Relaxed structures: Cs3Au3P2

A uniaxial stress strained Cs3Au3P2 along [11-20]. Positive strain is tensile. Indices refer to the conventional cell of the ordered crystal (R-3m). The atoms and the rest of the lattice relaxed, so that the only stress is the imposed one.

Cs3Au3P2 (R-3m), relaxed in HSE06 (our DFT code):
{"group": "R-3m", "cell": {"a": 6.743, "c": 20.361}, "sites": [["Au", "9d", 0, 0.5, 0.5], ["Cs", "3a", 0, 0, 0], ["Cs", "6c", 0, 0, 0.4088], ["P", "6c", 0, 0, 0.2346]]}

Cs3Au3P2 (R-3m), relaxed in SCAN+rVV10 (VASP):
{"group": "R-3m", "cell": {"a": 6.585, "c": 20.195}, "sites": [["Au", "9d", 0, 0.5, 0.5], ["Cs", "3a", 0, 0, 0], ["Cs", "6c", 0, 0, 0.4101], ["P", "6c", 0, 0, 0.2357]]}

Cs3Au3P2 (R-3m), relaxed in rev-vdW-DF2 (CP2K):
{"group": "R-3m", "cell": {"a": 6.603, "c": 20.532}, "sites": [["Au", "9d", 0, 0.5, 0.5], ["Cs", "3a", 0, 0, 0], ["Cs", "6c", 0, 0, 0.4101], ["P", "6c", 0, 0, 0.2386]]}

Cs3Au3P2 (R-3m), +0.75% uniaxial strain along [11-20], relaxed in HSE06 (our DFT code):
{"group": "C2/m", "cell": {"a": 11.649, "b": 6.794, "c": 7.784, "beta": 119.52}, "sites": [["Au", "2c", 0, 0, 0.5], ["Au", "4f", 0.25, 0.25, 0.5], ["Cs", "2a", 0, 0, 0], ["Cs", "4i", 0.0908, 0.5, 0.7739], ["P", "4i", 0.2343, 0, 0.7029]]}

Cs3Au3P2 (R-3m), +0.75% uniaxial strain along [11-20], relaxed in PBEsol (our DFT code):
{"group": "C2/m", "cell": {"a": 11.194, "b": 6.528, "c": 7.716, "beta": 118.52}, "sites": [["Au", "2c", 0, 0, 0.5], ["Au", "4f", 0.25, 0.25, 0.5], ["Cs", "2a", 0, 0, 0], ["Cs", "4i", 0.0895, 0.5, 0.7692], ["P", "4i", 0.2386, 0, 0.716]]}

Cs3Au3P2 (R-3m), +0.75% uniaxial strain along [11-20], relaxed in r2SCAN (our DFT code):
{"group": "C2/m", "cell": {"a": 11.486, "b": 6.699, "c": 7.787, "beta": 119.04}, "sites": [["Au", "2c", 0, 0, 0.5], ["Au", "4f", 0.25, 0.25, 0.5], ["Cs", "2a", 0, 0, 0], ["Cs", "4i", 0.0898, 0.5, 0.7702], ["P", "4i", 0.2359, 0, 0.7078]]}

Cs3Au3P2 (R-3m), +0.75% uniaxial strain along [11-20], relaxed in SCAN+rVV10 (VASP):
{"group": "C2/m", "cell": {"a": 11.371, "b": 6.631, "c": 7.686, "beta": 119.01}, "sites": [["Au", "2c", 0, 0, 0.5], ["Au", "4f", 0.25, 0.25, 0.5], ["Cs", "2a", 0, 0, 0], ["Cs", "4i", 0.0897, 0.5, 0.7698], ["P", "4i", 0.2352, 0, 0.7066]]}

Cs3Au3P2 (R-3m), +1.5% uniaxial strain along [11-20], relaxed in HSE06 (our DFT code):
{"group": "C2/m", "cell": {"a": 11.622, "b": 6.845, "c": 7.747, "beta": 119.24}, "sites": [["Au", "2c", 0, 0, 0.5], ["Au", "4f", 0.25, 0.25, 0.5], ["Cs", "2a", 0, 0, 0], ["Cs", "4i", 0.0906, 0.5, 0.7741], ["P", "4i", 0.2341, 0, 0.7021]]}

Cs3Au3P2 (R-3m), +1.5% uniaxial strain along [11-20], relaxed in PBEsol (our DFT code):
{"group": "C2/m", "cell": {"a": 11.166, "b": 6.577, "c": 7.678, "beta": 118.18}, "sites": [["Au", "2c", 0, 0, 0.5], ["Au", "4f", 0.25, 0.25, 0.5], ["Cs", "2a", 0, 0, 0], ["Cs", "4i", 0.0892, 0.5, 0.7692], ["P", "4i", 0.2382, 0, 0.7154]]}

Cs3Au3P2 (R-3m), +1.5% uniaxial strain along [11-20], relaxed in r2SCAN (our DFT code):
{"group": "C2/m", "cell": {"a": 11.457, "b": 6.749, "c": 7.749, "beta": 118.71}, "sites": [["Au", "2c", 0, 0, 0.5], ["Au", "4f", 0.25, 0.25, 0.5], ["Cs", "2a", 0, 0, 0], ["Cs", "4i", 0.0896, 0.5, 0.7703], ["P", "4i", 0.2356, 0, 0.7071]]}

Cs3Au3P2 (R-3m), +1.5% uniaxial strain along [11-20], relaxed in SCAN+rVV10 (VASP):
{"group": "C2/m", "cell": {"a": 11.353, "b": 6.681, "c": 7.649, "beta": 118.68}, "sites": [["Au", "2c", 0, 0, 0.5], ["Au", "4f", 0.25, 0.25, 0.5], ["Cs", "2a", 0, 0, 0], ["Cs", "4i", 0.0895, 0.5, 0.77], ["P", "4i", 0.2346, 0, 0.7055]]}

Cs3Au3P2 (R-3m), +2.25% uniaxial strain along [11-20], relaxed in HSE06 (our DFT code):
{"group": "C2/m", "cell": {"a": 11.595, "b": 6.896, "c": 7.712, "beta": 118.96}, "sites": [["Au", "2c", 0, 0, 0.5], ["Au", "4f", 0.25, 0.25, 0.5], ["Cs", "2a", 0, 0, 0], ["Cs", "4i", 0.0903, 0.5, 0.7744], ["P", "4i", 0.2339, 0, 0.7013]]}

Cs3Au3P2 (R-3m), +2.25% uniaxial strain along [11-20], relaxed in PBEsol (our DFT code):
{"group": "C2/m", "cell": {"a": 11.14, "b": 6.625, "c": 7.641, "beta": 117.87}, "sites": [["Au", "2c", 0, 0, 0.5], ["Au", "4f", 0.25, 0.25, 0.5], ["Cs", "2a", 0, 0, 0], ["Cs", "4i", 0.089, 0.5, 0.7694], ["P", "4i", 0.2379, 0, 0.7147]]}

Cs3Au3P2 (R-3m), +2.25% uniaxial strain along [11-20], relaxed in r2SCAN (our DFT code):
{"group": "C2/m", "cell": {"a": 11.43, "b": 6.799, "c": 7.712, "beta": 118.41}, "sites": [["Au", "2c", 0, 0, 0.5], ["Au", "4f", 0.25, 0.25, 0.5], ["Cs", "2a", 0, 0, 0], ["Cs", "4i", 0.0893, 0.5, 0.7705], ["P", "4i", 0.2353, 0, 0.7064]]}

Cs3Au3P2 (R-3m), +2.25% uniaxial strain along [11-20], relaxed in SCAN+rVV10 (VASP):
{"group": "C2/m", "cell": {"a": 11.338, "b": 6.73, "c": 7.621, "beta": 118.47}, "sites": [["Au", "2c", 0, 0, 0.5], ["Au", "4f", 0.25, 0.25, 0.5], ["Cs", "2a", 0, 0, 0], ["Cs", "4i", 0.0894, 0.5, 0.7702], ["P", "4i", 0.2343, 0, 0.7043]]}

Cs3Au3P2 (R-3m), +2.25% uniaxial strain along [11-20], relaxed in rev-vdW-DF2 (CP2K):
{"group": "C2/m", "cell": {"a": 11.361, "b": 6.751, "c": 7.724, "beta": 118.21}, "sites": [["Au", "2c", 0, 0, 0.5], ["Au", "4f", 0.25, 0.25, 0.5], ["Cs", "2a", 0, 0, 0], ["Cs", "4i", 0.0893, 0.5, 0.7701], ["P", "4i", 0.2377, 0, 0.7137]]}

Cs3Au3P2 (R-3m), +2.25% uniaxial strain along [11-20], other dimensions held, relaxed in HSE06 (our DFT code):
{"group": "C2/m", "cell": {"a": 11.681, "b": 6.896, "c": 7.824, "beta": 119.85}, "sites": [["Au", "2c", 0, 0, 0.5], ["Au", "4f", 0.25, 0.25, 0.5], ["Cs", "2a", 0, 0, 0], ["Cs", "4i", 0.0904, 0.5, 0.7744], ["P", "4i", 0.2348, 0, 0.6991]]}

Cs3Au3P2 (R-3m), +2.25% uniaxial strain along [11-20], other dimensions held, relaxed in PBEsol (our DFT code):
{"group": "C2/m", "cell": {"a": 11.223, "b": 6.625, "c": 7.755, "beta": 118.84}, "sites": [["Au", "2c", 0, 0, 0.5], ["Au", "4f", 0.25, 0.25, 0.5], ["Cs", "2a", 0, 0, 0], ["Cs", "4i", 0.0897, 0.5, 0.7692], ["P", "4i", 0.2392, 0, 0.7125]]}

Cs3Au3P2 (R-3m), +2.25% uniaxial strain along [11-20], other dimensions held, relaxed in r2SCAN (our DFT code):
{"group": "C2/m", "cell": {"a": 11.517, "b": 6.799, "c": 7.827, "beta": 119.37}, "sites": [["Au", "2c", 0, 0, 0.5], ["Au", "4f", 0.25, 0.25, 0.5], ["Cs", "2a", 0, 0, 0], ["Cs", "4i", 0.0898, 0.5, 0.7704], ["P", "4i", 0.2364, 0, 0.7042]]}

Cs3Au3P2 (R-3m), +2.25% uniaxial strain along [11-20], other dimensions held, relaxed in SCAN+rVV10 (VASP):
{"group": "C2/m", "cell": {"a": 11.4, "b": 6.73, "c": 7.731, "beta": 119.44}, "sites": [["Au", "2c", 0, 0, 0.5], ["Au", "4f", 0.25, 0.25, 0.5], ["Cs", "2a", 0, 0, 0], ["Cs", "4i", 0.0901, 0.5, 0.77], ["P", "4i", 0.2357, 0, 0.7024]]}
